Relaxed surfaces of Sr3GaGe3 (Imm2)

Miller indices refer to the conventional cell with roughly a = 4.8 Å, b = 4.2 Å, c = 18.9 Å. A slab's termination, or an adsorbate's site, needn't be the most stable one. Unless it was free, the lattice is the bulk crystal's, which may come from another functional.

A (001) slab (1 Ga, 3 Ge and 3 Sr atoms), relaxed in RPBE with the first 4 atoms held:
7
Lattice="4.2773 0 0 0 4.8838 0 0 0 22.4705" pbc="T T F"
Sr 0 0 6.502
Ge 2.139 2.442 7.135
Ge 0 2.442 8.709
Sr 2.139 0 9.915
Ga 0 2.442 11.272
Ge 2.139 2.442 12.735
Sr 0 0 13.49

A (001) slab with H added as an adsorbate (2 Ga, 6 Ge, 1 H and 6 Sr atoms), relaxed in RPBE with the first 8 atoms held:
15
Lattice="4.2773 4.8838 0 -4.2773 4.8838 0 0 0 22.4705" pbc="T T F"
Sr 0 0 6.502
Sr 0 4.884 6.502
Ge -2.139 2.442 7.135
Ge 2.139 2.442 7.135
Ge 0 2.442 8.709
Ge 0 7.326 8.709
Sr -2.139 4.884 9.915
Sr 2.139 4.884 9.915
Ga 0 2.442 11.273
Ga 0 7.325 11.273
Ge 2.139 2.56 12.638
Ge 2.139 7.213 12.639
Sr -4.05 4.886 13.715
Sr -0.226 4.887 13.715
H -2.138 4.888 15.147

A (001) slab with H added as an adsorbate (2 Ga, 6 Ge, 1 H and 6 Sr atoms), relaxed in RPBE with the first 8 atoms held:
15
Lattice="4.2773 4.8838 0 -4.2773 4.8838 0 0 0 22.4705" pbc="T T F"
Sr 0 0 6.481
Sr 0 4.884 6.481
Ge -2.139 2.442 7.235
Ge 2.139 2.442 7.235
Ga 0 2.442 8.699
Ga 0 7.326 8.699
Sr -2.139 4.884 10.056
Sr 2.139 4.884 10.056
Ge 0 2.442 11.243
Ge 0 7.326 11.243
Ge -2.139 2.528 12.725
Ge -2.139 7.24 12.725
Sr 0.219 4.884 13.717
Sr 4.058 4.884 13.717
H 2.139 4.884 15.155

A (001) slab with OH added as an adsorbate (2 Ga, 6 Ge, 1 H, 1 O and 6 Sr atoms), relaxed in RPBE with the first 8 atoms held:
16
Lattice="4.2773 4.8838 0 -4.2773 4.8838 0 0 0 22.4705" pbc="T T F"
Sr 0 0 6.502
Sr 0 4.884 6.502
Ge -2.139 2.442 7.135
Ge 2.139 2.442 7.135
Ge 0 2.442 8.709
Ge 0 7.326 8.709
Sr -2.139 4.884 9.915
Sr 2.139 4.884 9.915
Ga 0 2.441 11.27
Ga 0 7.325 11.27
Ge 2.139 2.571 12.625
Ge 2.139 7.195 12.621
Sr -4.039 4.895 13.743
Sr -0.238 4.895 13.743
O -2.139 4.875 15.282
H -2.139 4.242 16.016

A (001) slab with OH added as an adsorbate (2 Ga, 6 Ge, 1 H, 1 O and 6 Sr atoms), relaxed in RPBE with the first 8 atoms held:
16
Lattice="4.2773 4.8838 0 -4.2773 4.8838 0 0 0 22.4705" pbc="T T F"
Sr 0 0 6.481
Sr 0 4.884 6.481
Ge -2.139 2.442 7.235
Ge 2.139 2.442 7.235
Ga 0 2.442 8.699
Ga 0 7.326 8.699
Sr -2.139 4.884 10.056
Sr 2.139 4.884 10.056
Ge 0 2.442 11.238
Ge 0 7.325 11.238
Ge 2.139 2.553 12.705
Ge 2.139 7.227 12.703
Sr -4.033 4.897 13.754
Sr -0.244 4.897 13.754
O -2.139 4.901 15.31
H -2.139 4.33 16.094
